Relaxed crystal structures

NaNb3N4 (P-3m1), relaxed in r2SCAN:
{"group": "P-3m1", "cell": {"a": 3.072, "c": 11}, "sites": [["Na", "1a", 0, 0, 0], ["Nb", "1b", 0, 0, 0.5], ["Nb", "2d", "2/3", "1/3", 0.2586], ["N", "2d", "1/3", "2/3", 0.1552], ["N", "2d", "1/3", "2/3", 0.3869]]}

Ga2Nb5N4 (P-6m2), relaxed in r2SCAN:
{"group": "P-6m2", "cell": {"a": 2.981, "c": 17.94}, "sites": [["Nb", "1c", "1/3", "2/3", 0], ["Nb", "2i", "2/3", "1/3", 0.1556], ["Nb", "2h", "1/3", "2/3", 0.3088], ["Ga", "2i", "2/3", "1/3", 0.4316], ["N", "2g", 0, 0, 0.0772], ["N", "2g", 0, 0, 0.2307]]}

Ga2Nb5N4 (P-6m2), no spin, relaxed in r2SCAN:
{"group": "P-6m2", "cell": {"a": 2.96, "c": 18.422}, "sites": [["Nb", "1c", "1/3", "2/3", 0], ["Nb", "2h", "1/3", "2/3", 0.1562], ["Nb", "2h", "1/3", "2/3", 0.3117], ["Ga", "2g", 0, 0, 0.4327], ["N", "2g", 0, 0, 0.0781], ["N", "2g", 0, 0, 0.2338]]}

Ge2Nb7N6 (P-6m2), relaxed in r2SCAN:
{"group": "P-6m2", "cell": {"a": 2.986, "c": 23.266}, "sites": [["Nb", "1c", "1/3", "2/3", 0], ["Nb", "2i", "2/3", "1/3", 0.1196], ["Nb", "2h", "1/3", "2/3", 0.2396], ["Nb", "2i", "2/3", "1/3", 0.3582], ["Ge", "2h", "1/3", "2/3", 0.4483], ["N", "2g", 0, 0, 0.0598], ["N", "2g", 0, 0, 0.1795], ["N", "2g", 0, 0, 0.298]]}

Hg2Nb8N7 (P-3m1), relaxed in r2SCAN:
{"group": "P-3m1", "cell": {"a": 2.987, "c": 26.986}, "sites": [["N", "1a", 0, 0, 0], ["Nb", "2d", "1/3", "2/3", 0.0515], ["N", "2c", 0, 0, 0.103], ["Nb", "2d", "2/3", "1/3", 0.1546], ["N", "2c", 0, 0, 0.2059], ["Nb", "2d", "1/3", "2/3", 0.2579], ["N", "2c", 0, 0, 0.3081], ["Nb", "2d", "2/3", "1/3", 0.3597], ["Hg", "2d", "1/3", "2/3", 0.4513]]}

NbN (P63/mmc), no spin, relaxed in r2SCAN:
{"group": "P6_3/mmc", "cell": {"a": 2.971, "c": 5.579}, "sites": [["N", "2a", 0, 0, 0], ["Nb", "2c", "1/3", "2/3", 0.25]]}

Hg2Nb9N8 (R3m), relaxed in r2SCAN:
{"group": "R3m", "cell": {"a": 2.965, "c": 91.932}, "sites": [["Nb", "3a", 0, 0, 0], ["Nb", "3a", 0, 0, 0.0313], ["Nb", "3a", 0, 0, 0.0625], ["Nb", "3a", 0, 0, 0.0938], ["Nb", "3a", 0, 0, 0.1249], ["Nb", "3a", 0, 0, 0.9687], ["Nb", "3a", 0, 0, 0.9375], ["Nb", "3a", 0, 0, 0.9062], ["Nb", "3a", 0, 0, 0.8751], ["N", "3a", 0, 0, 0.6823], ["N", "3a", 0, 0, 0.651], ["N", "3a", 0, 0, 0.7135], ["N", "3a", 0, 0, 0.6198], ["N", "3a", 0, 0, 0.7448], ["N", "3a", 0, 0, 0.5885], ["N", "3a", 0, 0, 0.7759], ["N", "3a", 0, 0, 0.5575], ["Hg", "3a", 0, 0, 0.4855], ["Hg", "3a", 0, 0, 0.1812]]}

Hg3Nb13N12 (P-6m2), relaxed in r2SCAN:
{"group": "P-6m2", "cell": {"a": 2.964, "c": 45.041}, "sites": [["Nb", "1a", 0, 0, 0], ["Nb", "2g", 0, 0, 0.0638], ["Nb", "2g", 0, 0, 0.1276], ["Nb", "2g", 0, 0, 0.1914], ["Nb", "2g", 0, 0, 0.2552], ["Nb", "2g", 0, 0, 0.3191], ["Nb", "2g", 0, 0, 0.3826], ["N", "2i", "2/3", "1/3", 0.0319], ["N", "2i", "2/3", "1/3", 0.0957], ["N", "2i", "2/3", "1/3", 0.1595], ["N", "2i", "2/3", "1/3", 0.2233], ["N", "2i", "2/3", "1/3", 0.2871], ["N", "2i", "2/3", "1/3", 0.3505], ["Hg", "2h", "1/3", "2/3", 0.4382], ["Hg", "1b", 0, 0, 0.5]]}
